Relaxed surfaces of Hg3CdIn2B2O10 (Pbam)

Miller indices refer to the conventional cell with roughly a = 10.6 Å, b = 13.0 Å, c = 3.4 Å. A slab's termination, or an adsorbate's site, needn't be the most stable one. Unless it was free, the lattice is the bulk crystal's, which may come from another functional.

A (001) slab (16 B, 8 Cd, 24 Hg, 16 In and 80 O atoms), relaxed in r2SCAN:
144
Lattice="10.7749 0 0 0 12.8131 0 0 0 27.877" pbc="T T F"
Hg 10.534 3.344 7.248
Hg 0.241 9.469 7.248
Hg 0 0 7.315
O 1.035 1.749 7.305
O 9.383 4.995 7.297
O 1.392 7.818 7.297
O 9.739 11.064 7.305
Cd 0 6.407 8.319
O 8.569 0.399 8.714
O 6.503 1.667 8.694
O 4.272 11.146 8.694
O 2.206 12.415 8.714
B 7.865 1.605 8.791
O 3.366 3.554 8.756
O 1.312 4.758 8.802
B 2.684 4.774 8.786
O 3.416 5.952 8.823
O 7.359 6.861 8.823
B 8.091 8.039 8.786
O 9.463 8.055 8.802
O 7.409 9.259 8.756
B 2.91 11.208 8.791
In 2.498 1.678 8.923
O 8.581 2.776 8.939
In 8.099 4.871 8.947
In 2.676 7.942 8.947
O 2.194 10.037 8.939
In 8.276 11.135 8.923
Cd 5.387 0 9.164
Hg 5.387 6.407 10.312
Hg 5.24 3.043 10.399
Hg 5.535 9.77 10.399
O 3.988 1.29 10.509
O 6.595 4.653 10.507
O 4.18 8.161 10.507
O 6.787 11.523 10.509
O 1.132 1.766 10.608
Hg 10.663 3.453 10.588
O 9.439 5.153 10.637
O 1.336 7.66 10.637
Hg 0.112 9.36 10.588
O 9.643 11.047 10.608
Hg 0 0 10.661
O 6.677 1.646 12.146
Cd 0 6.407 12.089
O 4.098 11.167 12.146
O 8.792 0.472 12.218
B 8.047 1.646 12.22
O 3.37 3.551 12.22
O 7.405 9.262 12.22
B 2.728 11.167 12.22
O 1.983 12.341 12.218
In 2.647 1.561 12.262
O 8.715 2.851 12.299
O 1.326 4.754 12.286
B 2.697 4.761 12.257
In 7.987 4.845 12.26
O 3.438 5.931 12.26
O 7.337 6.882 12.26
In 2.788 7.968 12.26
B 8.078 8.052 12.257
O 9.449 8.06 12.286
O 2.059 9.963 12.299
In 8.128 11.252 12.262
Cd 5.387 0 12.417
O 4.054 1.238 13.93
O 1.19 1.766 13.933
Hg 5.271 2.994 13.915
O 6.578 4.641 13.944
O 9.442 5.169 13.947
Hg 5.387 6.407 13.858
O 1.333 7.645 13.947
O 4.197 8.172 13.944
Hg 5.504 9.819 13.915
O 9.584 11.047 13.933
O 6.721 11.575 13.93
Hg 0 0 14.019
Hg 10.658 3.412 13.962
Hg 0.117 9.401 13.962
Cd 0 6.407 15.46
O 8.825 0.475 15.617
In 2.599 1.561 15.617
B 8.084 1.646 15.62
O 6.714 1.653 15.591
O 3.328 3.556 15.578
In 8.034 4.845 15.615
In 2.741 7.968 15.615
O 7.447 9.257 15.578
B 2.691 11.167 15.62
O 4.061 11.16 15.591
In 8.176 11.252 15.617
O 1.949 12.338 15.617
O 8.757 2.855 15.657
O 1.289 4.761 15.731
B 2.659 4.76 15.657
O 3.405 5.935 15.659
O 7.37 6.878 15.659
B 8.116 8.053 15.657
O 9.485 8.052 15.731
O 2.018 9.958 15.657
Cd 5.387 0 15.788
O 4.052 1.253 17.24
Hg 5.387 6.407 17.216
O 6.723 11.56 17.24
Hg 5.276 2.954 17.289
O 6.519 4.641 17.269
O 4.256 8.172 17.269
Hg 5.499 9.859 17.289
O 1.208 1.754 17.37
O 9.376 5.116 17.368
O 1.399 7.697 17.368
O 9.567 11.059 17.37
Hg 10.627 3.364 17.478
Hg 0.148 9.449 17.478
Hg 0 0 17.565
Cd 0 6.407 18.713
In 2.712 1.536 18.93
O 3.193 3.631 18.938
O 7.581 9.182 18.938
In 8.063 11.277 18.93
In 7.886 4.729 18.954
In 2.889 8.085 18.954
O 8.804 0.455 19.054
O 6.7 1.648 19.075
B 8.072 1.632 19.091
O 8.754 2.852 19.121
B 2.478 4.802 19.086
B 8.297 8.012 19.086
O 2.021 9.961 19.121
B 2.703 11.181 19.091
O 4.075 11.165 19.075
O 1.971 12.358 19.054
O 1.116 4.74 19.183
O 3.182 6.008 19.163
O 7.593 6.805 19.163
O 9.659 8.074 19.183
Cd 5.387 0 19.558
O 3.996 1.411 20.58
Hg 5.146 3.062 20.629
O 6.423 4.657 20.572
Hg 5.387 6.407 20.562
O 4.352 8.156 20.572
Hg 5.629 9.751 20.629
O 6.779 11.402 20.58

A (001) slab (16 B, 8 Cd, 24 Hg, 16 In and 80 O atoms), relaxed in r2SCAN with the first 72 atoms held:
144
Lattice="10.7749 0 0 0 12.8131 0 0 0 26.1899" pbc="T T F"
Hg 0 0 10.564
O 4.063 1.227 10.564
O 1.199 1.756 10.564
Hg 5.279 2.995 10.564
Hg 10.666 3.412 10.564
O 6.586 4.65 10.564
O 9.45 5.179 10.564
Hg 5.387 6.407 10.564
O 1.325 7.634 10.564
O 4.189 8.163 10.564
Hg 0.109 9.401 10.564
Hg 5.496 9.818 10.564
O 9.576 11.057 10.564
O 6.712 11.586 10.564
Cd 5.387 0 12.251
O 8.809 0.491 12.251
In 2.633 1.541 12.251
O 6.701 1.667 12.251
B 8.071 1.664 12.251
O 8.746 2.871 12.251
O 3.359 3.536 12.251
O 1.314 4.739 12.251
B 2.683 4.743 12.251
In 8.021 4.866 12.251
O 3.421 5.916 12.251
Cd 0 6.407 12.251
O 7.354 6.897 12.251
In 2.754 7.947 12.251
B 8.092 8.07 12.251
O 9.461 8.074 12.251
O 7.416 9.277 12.251
O 2.028 9.942 12.251
B 2.704 11.149 12.251
O 4.074 11.146 12.251
In 8.142 11.273 12.251
O 1.966 12.323 12.251
Hg 0 0 13.939
O 4.063 1.227 13.939
O 1.199 1.756 13.939
Hg 5.279 2.995 13.939
Hg 10.666 3.412 13.939
O 6.586 4.65 13.939
O 9.45 5.179 13.939
Hg 5.387 6.407 13.939
O 1.325 7.634 13.939
O 4.189 8.163 13.939
Hg 0.109 9.401 13.939
Hg 5.496 9.818 13.939
O 9.576 11.057 13.939
O 6.712 11.586 13.939
Cd 5.387 0 15.626
O 8.809 0.491 15.626
In 2.633 1.541 15.626
O 6.701 1.667 15.626
B 8.071 1.664 15.626
O 8.746 2.871 15.626
O 3.359 3.536 15.626
O 1.314 4.739 15.626
B 2.683 4.743 15.626
In 8.021 4.866 15.626
O 3.421 5.916 15.626
Cd 0 6.407 15.626
O 7.354 6.897 15.626
In 2.754 7.947 15.626
B 8.092 8.07 15.626
O 9.461 8.074 15.626
O 7.416 9.277 15.626
O 2.028 9.942 15.626
B 2.704 11.149 15.626
O 4.074 11.146 15.626
In 8.142 11.273 15.626
O 1.966 12.323 15.626
Hg 0 0 7.211
Hg 5.22 3.007 7.23
Hg 10.607 3.4 7.23
Hg 5.387 6.407 7.211
Hg 0.168 9.413 7.23
Hg 5.555 9.806 7.23
O 1.023 1.755 7.254
O 6.411 4.651 7.254
O 4.364 8.162 7.254
O 9.751 11.058 7.254
O 4.143 1.325 7.379
O 9.53 5.081 7.379
O 1.245 7.732 7.379
O 6.632 11.488 7.379
Cd 5.387 0 8.686
Cd 0 6.407 8.686
In 2.604 1.588 8.799
In 7.992 4.818 8.799
In 2.783 7.995 8.799
In 8.17 11.225 8.799
O 8.81 0.452 8.891
O 6.71 1.638 8.935
B 8.074 1.614 8.947
O 1.322 4.768 8.935
B 2.687 4.792 8.947
O 3.422 5.955 8.891
O 7.353 6.858 8.891
B 8.088 8.021 8.947
O 9.453 8.045 8.935
B 2.701 11.199 8.947
O 4.065 11.175 8.935
O 1.965 12.361 8.891
O 8.721 2.825 9.013
O 3.333 3.582 9.013
O 7.442 9.231 9.013
O 2.054 9.988 9.013
Hg 0 0 17.324
O 1.184 1.741 17.349
O 6.572 4.666 17.349
Hg 5.387 6.407 17.324
O 4.203 8.147 17.349
O 9.591 11.073 17.349
O 4.062 1.249 17.368
Hg 5.285 2.998 17.351
Hg 10.672 3.408 17.351
O 9.45 5.158 17.368
O 1.325 7.656 17.368
Hg 0.103 9.405 17.351
Hg 5.49 9.815 17.351
O 6.713 11.564 17.368
Cd 5.387 0 18.896
In 2.616 1.614 18.912
In 8.004 4.792 18.912
Cd 0 6.407 18.896
In 2.771 8.021 18.912
In 8.159 11.199 18.912
O 8.595 2.826 19.245
O 3.208 3.58 19.245
O 7.567 9.233 19.245
O 2.18 9.987 19.245
O 8.559 0.408 19.304
B 7.861 1.627 19.275
O 6.494 1.702 19.263
O 1.107 4.705 19.263
B 2.474 4.78 19.275
O 3.172 5.999 19.304
O 7.603 6.814 19.304
B 8.301 8.033 19.275
O 9.668 8.108 19.263
O 4.281 11.111 19.263
B 2.913 11.187 19.275
O 2.216 12.405 19.304

A (101) slab (16 B, 8 Cd, 24 Hg, 16 In and 80 O atoms), relaxed in r2SCAN with the first 51 atoms held:
144
Lattice="11.2909 0 0 0 12.8131 0 0 0 27.2635" pbc="T T F"
Hg 3.021 2.995 11.595
Hg 3.124 6.407 11.628
Cd 8.77 6.407 11.628
Hg 3.228 9.818 11.66
O 4.268 4.65 11.986
O 10.023 4.739 12.02
O 4.388 11.586 12.023
O 10.706 9.942 12.234
O 10.646 12.323 12.215
In 11.283 1.541 12.414
B 0.04 4.743 12.429
B 0.06 11.149 12.436
In 0.107 7.947 12.451
O 0.684 3.536 12.631
O 0.744 5.916 12.65
O 7.002 5.179 12.842
O 1.367 11.146 12.845
O 7.122 11.057 12.879
Cd 2.62 0 13.238
Hg 8.266 0 13.238
Hg 8.162 3.412 13.205
Hg 8.369 9.401 13.27
O 3.874 1.667 13.63
O 9.41 1.756 13.596
O 9.53 7.634 13.633
O 4.497 6.897 13.825
O 4.556 9.277 13.844
B 5.181 1.664 14.039
In 5.133 4.866 14.024
B 5.201 8.07 14.046
In 5.249 11.273 14.061
O 5.826 2.871 14.241
O 5.885 0.491 14.26
O 0.852 1.227 14.452
O 6.508 8.074 14.455
O 0.972 8.163 14.489
Hg 2.012 2.995 14.815
Hg 2.116 6.407 14.848
Cd 7.761 6.407 14.848
Hg 2.22 9.818 14.88
O 3.26 4.65 15.206
O 9.015 4.739 15.24
O 3.38 11.586 15.243
O 9.638 12.323 15.435
O 9.697 9.942 15.454
In 10.274 1.541 15.634
B 10.322 4.743 15.649
In 10.39 7.947 15.671
B 10.342 11.149 15.656
O 10.967 3.536 15.851
O 11.026 5.916 15.87
O 6.036 2.591 6.853
O 6.861 6.872 7.229
O 6.811 9.334 7.239
B 7.217 1.965 7.303
O 7.44 0.606 7.425
B 7.5 8.103 7.437
Hg 4.293 1.91 7.547
O 8.145 2.958 7.615
In 7.013 4.778 7.736
In 7.078 11.37 7.739
O 8.81 8.168 7.852
O 2.668 0.98 8.144
O 3.044 8.11 8.177
Hg 4.147 6.407 8.466
Cd 9.713 6.442 8.547
Hg 4.256 9.73 8.456
O 10.89 4.751 8.572
O 5.22 4.716 8.792
O 5.311 11.479 8.837
O 0.393 9.914 8.905
B 0.886 4.767 9.059
O 0.35 12.313 9.06
O 1.583 5.963 9.237
B 1.044 11.123 9.187
In 1.048 1.538 9.279
In 1.206 8.033 9.31
O 1.511 3.58 9.368
O 8.022 5.169 9.627
O 2.349 11.055 9.614
O 8.13 11.136 9.574
Hg 9.238 3.406 9.885
Hg 9.456 9.447 9.866
Cd 3.61 12.765 9.979
Hg 9.384 12.77 9.96
O 4.889 1.638 10.345
O 10.442 1.738 10.354
O 10.597 7.646 10.388
O 5.572 6.914 10.7
O 5.612 9.286 10.658
B 6.184 1.648 10.766
In 6.111 4.839 10.806
B 6.28 8.086 10.836
In 6.256 11.281 10.879
O 6.909 0.479 11.002
O 6.845 2.855 10.962
O 7.625 8.121 11.131
O 1.866 1.232 11.298
O 1.995 8.152 11.317
O 5.976 5.207 16.025
O 6.117 11.066 16.112
O 0.336 11.164 16.123
Cd 1.733 12.768 16.217
Hg 7.196 0.036 16.445
Hg 7.118 3.476 16.434
Hg 7.325 9.375 16.488
O 8.359 1.766 16.784
O 8.548 7.669 16.804
O 2.736 1.619 17.029
O 3.472 6.9 17.051
O 3.542 9.271 17.063
B 4.094 1.625 17.278
O 4.755 2.82 17.345
In 4.082 4.856 17.297
B 4.193 8.056 17.261
In 4.268 11.214 17.401
O 4.808 0.452 17.486
O 5.497 8.076 17.661
O 11.038 1.377 17.776
O 11.276 8.142 17.794
Hg 0.893 3.117 18.088
Hg 1.012 6.326 18.127
Hg 1.206 9.782 18.109
O 2.175 4.664 18.336
Cd 6.662 6.385 18.338
O 2.33 11.515 18.293
O 8.05 4.72 18.502
In 9.097 1.728 18.827
In 9.332 7.944 18.821
O 8.923 10.051 18.755
O 8.847 12.441 18.923
B 9.324 4.771 18.995
Cd 0.711 12.709 19.015
B 9.528 11.231 19.136
O 5.071 5.069 19.158
O 10.018 5.958 19.171
O 9.957 3.555 19.3
O 5.336 11.067 19.318
Hg 6.08 3.408 19.605
Hg 6.319 12.806 19.643
Hg 6.497 9.432 19.687
O 10.773 11.194 19.71
O 7.574 7.757 19.917
O 7.262 1.767 19.96

A (201) slab (16 B, 8 Cd, 24 Hg, 16 In and 80 O atoms), relaxed in r2SCAN with the first 62 atoms held:
144
Lattice="12.7138 0 0 0 12.8131 0 0 0 25.8187" pbc="T T F"
O 1.759 8.163 10.843
O 8.116 11.057 10.843
O 5.337 6.897 11.093
O 5.389 9.277 11.126
O 11.746 9.942 11.126
O 11.694 12.323 11.093
In 12.259 1.541 11.447
Hg 2.683 2.995 11.422
Hg 9.04 3.412 11.422
In 5.902 4.866 11.447
Hg 9.132 0 11.479
B 5.944 1.664 11.474
B 12.301 4.743 11.474
Hg 2.775 6.407 11.479
In 12.361 7.947 11.512
B 5.962 8.07 11.485
Hg 9.224 9.401 11.537
Hg 2.867 9.818 11.537
B 12.319 11.149 11.485
In 6.005 11.273 11.512
O 6.517 2.871 11.833
O 0.16 3.536 11.833
O 6.57 0.491 11.866
O 0.213 5.916 11.866
O 10.148 1.756 12.116
O 3.791 4.65 12.116
O 10.254 7.634 12.183
O 7.123 8.074 12.212
O 0.766 11.146 12.212
O 3.897 11.586 12.183
Cd 1.879 0 12.909
Cd 8.236 6.407 12.909
O 12.575 1.227 13.636
O 2.992 1.667 13.607
O 9.349 4.739 13.607
O 6.218 5.179 13.636
O 12.681 8.163 13.703
O 6.325 11.057 13.703
O 3.546 6.897 13.953
O 3.598 9.277 13.986
O 9.955 9.942 13.986
O 9.903 12.323 13.953
Hg 7.341 0 14.339
In 10.468 1.541 14.307
B 4.153 1.664 14.334
Hg 0.892 2.995 14.281
Hg 7.248 3.412 14.281
B 10.51 4.743 14.334
In 4.111 4.866 14.307
Hg 0.984 6.407 14.339
B 4.171 8.07 14.345
B 10.528 11.149 14.345
In 10.57 7.947 14.371
Hg 7.433 9.401 14.397
Hg 1.076 9.818 14.397
In 4.213 11.273 14.371
O 4.779 0.491 14.725
O 4.726 2.871 14.692
O 11.083 3.536 14.692
O 11.136 5.916 14.725
O 8.357 1.756 14.975
O 2 4.65 14.975
O 0.251 4.736 7.552
O 3.29 1.577 7.817
Cd 11.568 6.227 7.859
O 3.644 8.149 7.996
O 9.984 11.077 8.002
O 6.28 1.426 8.126
O 9.777 5.05 8.061
O 7.395 9.258 8.085
O 7.262 6.859 8.161
O 0.855 12.393 8.242
O 1.025 10.019 8.252
Hg 4.481 3.114 8.41
B 7.539 1.559 8.547
B 1.283 4.798 8.459
B 7.93 8.045 8.461
B 1.636 11.267 8.502
Hg 10.786 3.308 8.552
In 7.729 4.851 8.603
Hg 4.707 6.511 8.575
Hg 11.185 9.541 8.609
Hg 4.798 9.736 8.634
Hg 11.081 12.722 8.559
O 8.169 2.817 8.742
In 1.631 8.098 8.697
In 7.926 11.21 8.673
O 8.37 0.451 8.842
In 1.454 1.531 8.756
O 1.887 6.014 8.813
O 1.737 3.643 9.048
O 2.899 11.352 9.006
Cd 4.486 0.202 9.053
O 11.945 1.728 9.182
O 5.609 4.716 9.153
O 12.183 7.79 9.208
O 9.132 8.035 9.158
O 5.891 11.37 9.303
Cd 9.86 6.397 10.267
O 11.168 4.768 10.699
O 4.785 1.648 10.752
O 8.001 5.142 10.77
O 1.576 1.26 10.89
O 8.54 7.666 14.929
O 2.115 11.549 15.048
O 5.33 8.054 15.066
O 11.661 11.175 15.12
Cd 0.256 12.804 15.551
O 4.225 4.963 16.516
O 10.647 1.384 16.61
O 10.884 8.134 16.636
O 0.983 1.628 16.66
O 4.506 11.123 16.666
O 7.216 4.945 16.813
Cd 5.63 6.608 16.765
O 8.379 10.049 16.771
O 1.746 6.858 16.977
O 8.229 12.421 17.006
In 8.484 1.691 17.122
In 2.19 4.804 17.146
In 8.662 7.938 17.062
O 1.947 9.223 17.077
Hg 5.408 0.104 17.244
Hg 11.644 3.134 17.21
Hg 5.317 3.33 17.185
In 2.387 11.258 17.215
B 8.479 4.861 17.317
Hg 11.748 6.315 17.26
B 2.576 7.965 17.272
Hg 12.043 9.715 17.266
B 2.185 1.639 17.358
Hg 5.634 9.521 17.408
B 8.832 11.205 17.359
O 9.09 3.613 17.567
O 9.26 5.987 17.577
O 2.854 0.452 17.658
O 2.72 2.852 17.734
O 3.836 7.832 17.693
O 6.471 1.743 17.822
O 0.132 4.67 17.817
O 0.338 11.457 17.758
O 6.825 7.983 18.002
Cd 11.261 12.633 17.959
O 9.865 11.143 18.267
